Relaxed structures: CdSe/ZnSe0.5Te0.5 on ZnTe(001)

Each layer is strained to the substrate's lattice, and an alloy is one quasirandom cell.

Bulk ZnSe0.5Te0.5, strained in its (001) plane (ZnSe0.5Te0.5), relaxed in r2SCAN+rVV10:
{"group": "C2", "cell": {"a": 12.174, "b": 12.174, "c": 11.183, "beta": 90.0}, "sites": [["Se", "4c", 0.1207, 0.125, 0.631], ["Se", "4c", 0.1216, 0.1252, 0.1193], ["Se", "4c", 0.1249, 0.879, 0.8793], ["Se", "4c", 0.1259, 0.3706, 0.8815], ["Te", "4c", 0.1247, 0.3719, 0.3707], ["Te", "4c", 0.1255, 0.8785, 0.3695], ["Te", "4c", 0.1278, 0.6248, 0.1197], ["Te", "4c", 0.1289, 0.625, 0.6306], ["Zn", "2a", 0, 0.249, 0], ["Zn", "2a", 0, 0.7632, 0], ["Zn", "2b", 0, 0.2372, 0.5], ["Zn", "2b", 0, 0.7503, 0.5], ["Zn", "4c", 0.0043, 0.0067, 0.7604], ["Zn", "4c", 0.0068, 0.4925, 0.761], ["Zn", "4c", 0.2382, 0.2495, 0.752], ["Zn", "4c", 0.243, 0.0066, 0.5089], ["Zn", "4c", 0.2433, 0.9942, 0.0073], ["Zn", "4c", 0.2484, 0.2505, 0.2317]]}

A superlattice of the two layers (24 Cd, 38 Se, 10 Te and 24 Zn atoms), relaxed in r2SCAN:
96
Lattice="8.6083 0 0 0 8.6083 0 0 0 35.2576" pbc="T T T"
Cd 8.588 0.009 0.703
Cd 4.302 4.221 0.742
Cd 0.003 4.297 0.656
Cd 4.33 0.084 0.788
Se 2.131 0.015 2.267
Se 6.484 0.016 2.311
Se 2.128 4.289 2.256
Se 6.481 4.289 2.255
Cd 2.131 2.154 3.832
Cd 6.477 2.171 3.848
Cd 6.458 6.438 3.813
Cd 2.151 6.453 3.799
Se 0.005 2.155 5.405
Se 4.3 2.155 5.364
Se 0.004 6.452 5.363
Se 4.301 6.452 5.357
Cd 0.001 4.317 6.934
Cd 4.304 4.305 6.918
Cd -0.001 8.595 6.928
Cd 4.305 8.606 6.911
Se 2.157 4.305 8.473
Se 6.452 4.305 8.476
Se 2.157 8.606 8.47
Se 6.452 8.606 8.473
Cd 2.152 2.152 10.02
Cd 6.456 2.151 10.027
Cd 2.152 6.455 10.022
Cd 6.456 6.456 10.029
Se 0.004 2.156 11.576
Se 4.3 2.156 11.576
Se 0.004 6.453 11.576
Se 4.3 6.451 11.572
Cd 0.016 0.001 13.121
Cd 0.002 4.305 13.136
Cd 4.298 4.307 13.131
Cd 4.285 8.605 13.115
Se 6.451 8.602 14.639
Se 2.153 4.313 14.697
Se 6.451 4.313 14.681
Se 2.153 8.603 14.693
Cd 6.434 2.132 16.19
Cd 2.167 2.154 16.24
Cd 6.455 6.48 16.218
Cd 2.147 6.458 16.265
Se 8.584 2.135 17.749
Se 4.323 2.146 17.8
Se 4.322 6.48 17.802
Se 8.585 6.472 17.797
Zn 8.521 4.279 19.019
Zn 4.319 0.009 19.109
Zn 8.586 0.024 19.077
Zn 4.389 4.317 19.058
Se 2.132 0.016 20.388
Se 6.469 0.015 20.397
Te 2.133 4.292 20.439
Se 6.472 4.29 20.408
Zn 6.463 2.143 21.723
Zn 6.536 6.464 21.672
Zn 2.147 2.037 21.823
Zn 2.05 6.576 21.776
Se 4.341 2.103 23.083
Se 8.573 2.112 23.078
Te 4.33 6.48 23.132
Se 8.564 6.492 23.102
Zn 8.593 4.285 24.348
Zn 8.513 0.017 24.452
Zn 4.32 4.168 24.455
Zn 4.413 0.104 24.559
Te 2.124 0.035 25.918
Se 6.497 0.038 25.914
Te 2.119 4.265 25.91
Te 6.492 4.27 25.928
Zn 6.46 6.571 27.285
Zn 6.567 2.041 27.387
Zn 2.151 6.456 27.384
Zn 2.035 2.148 27.487
Te 4.338 2.118 28.846
Se 8.57 2.113 28.863
Te 4.341 6.488 28.86
Te 8.574 6.485 28.854
Zn 8.507 4.2 30.221
Zn 8.59 0.094 30.328
Zn 4.442 4.29 30.323
Zn 4.321 0.014 30.423
Te 2.132 4.28 31.647
Se 2.118 0.041 31.673
Se 6.492 0.032 31.697
Se 6.505 4.271 31.696
Zn 6.566 6.463 32.96
Zn 2.04 6.558 33.007
Zn 2.15 2.072 33.105
Zn 6.462 2.143 33.055
Se 4.321 2.131 34.359
Se 8.595 2.132 34.37
Te 4.318 6.477 34.356
Se 8.594 6.479 34.373
